Relaxed structures: In0.25Ga0.75As0.6875Sb0.3125/AlAs0.4375Sb0.5625 on InP(001)

Each layer is strained to the substrate's lattice, and an alloy is one quasirandom cell.

A superlattice of the two layers (Al24As27Ga19In5Sb21), relaxed in r2SCAN:
96
Lattice="8.3226 0 0 0 8.3226 0 0 0 35.7397" pbc="T T T"
Ga 8.241 4.081 0.753
Ga 4.241 4.152 0.779
Ga 4.182 0.008 0.905
In 8.294 0.058 0.869
As 6.232 4.14 2.248
As 2.172 0.015 2.311
Sb 2.086 4.137 2.25
As 6.141 0.003 2.38
Ga 6.186 2.091 3.716
Ga 6.209 6.216 3.7
Ga 2.102 6.328 3.699
Ga 2.13 1.987 3.752
As 0.002 2.041 5.001
As 0.017 6.267 5.008
As 4.125 6.247 5.13
As 4.15 2.058 5.188
In 0.128 4.145 6.534
Ga 4.07 4.171 6.501
In 0.02 0.001 6.633
Ga 4.149 8.294 6.59
Sb 6.142 4.226 8.042
As 6.128 8.257 8.035
As 2.206 0.012 8.143
As 2.226 4.135 8.119
Ga 2.153 6.222 9.484
Ga 6.178 6.35 9.527
In 6.104 1.979 9.637
Ga 2.241 2.088 9.583
Sb 8.322 6.205 10.991
Sb 0.1 2.13 11.102
Sb 4.163 6.272 11.167
As 4.074 2.043 11.264
Ga 4.234 4.087 12.635
Ga 4.113 0.063 12.749
Ga 8.215 4.195 12.662
In 0.044 8.294 12.793
Sb 2.076 4.18 14.129
As 6.217 4.152 14.134
As 6.136 0.015 14.177
As 2.187 0 14.279
Ga 6.19 6.263 15.549
Ga 2.087 2.034 15.634
Ga 6.228 2.068 15.555
Ga 2.133 6.303 15.662
As 8.302 6.284 16.932
As 4.172 2.073 16.987
As 8.304 2.052 16.956
As 4.185 6.261 17.052
Al 8.301 4.175 18.247
Al 4.18 4.138 18.34
Al 0.044 0 18.367
Al 4.103 0.035 18.419
As 2.053 0.033 19.826
Sb 6.274 4.139 19.928
Sb 2.048 4.152 19.85
Sb 6.257 0.025 19.953
Al 2.066 6.362 21.285
Al 1.993 1.985 21.371
Al 6.24 6.238 21.499
Al 6.36 2.085 21.58
As 0.088 2.065 22.955
Sb 4.105 2.071 22.974
Sb 0.068 6.254 22.992
Sb 4.078 6.257 22.988
Al 0.11 0.12 24.47
Al 0.125 4.038 24.454
Al 4.037 0.01 24.596
Al 4.02 4.157 24.579
As 2.029 0.038 26.016
Sb 6.276 0.04 25.992
As 2.029 4.124 26.021
Sb 6.273 4.126 26.001
Al 1.975 6.245 27.344
Al 2.059 2.078 27.448
Al 6.375 6.262 27.545
Al 6.244 2.063 27.648
As 4.087 2.045 28.902
As 0.058 2.067 28.928
As 0.082 6.266 28.929
Sb 4.109 6.265 28.922
Al 0.126 0.011 30.345
Al 4.121 4.03 30.336
Al 0.043 4.163 30.264
Al 4.015 0.121 30.452
Sb 6.269 0.048 31.842
As 2.03 0.057 31.943
Sb 2.062 4.131 31.94
Sb 6.26 4.114 31.85
Al 6.212 6.252 33.373
Al 2.091 6.35 33.365
Al 1.962 2.003 33.505
Al 6.368 2.071 33.516
Sb 8.305 6.184 34.928
Sb 4.176 2.037 34.994
As 8.315 2.124 34.99
Sb 4.163 6.286 35.007
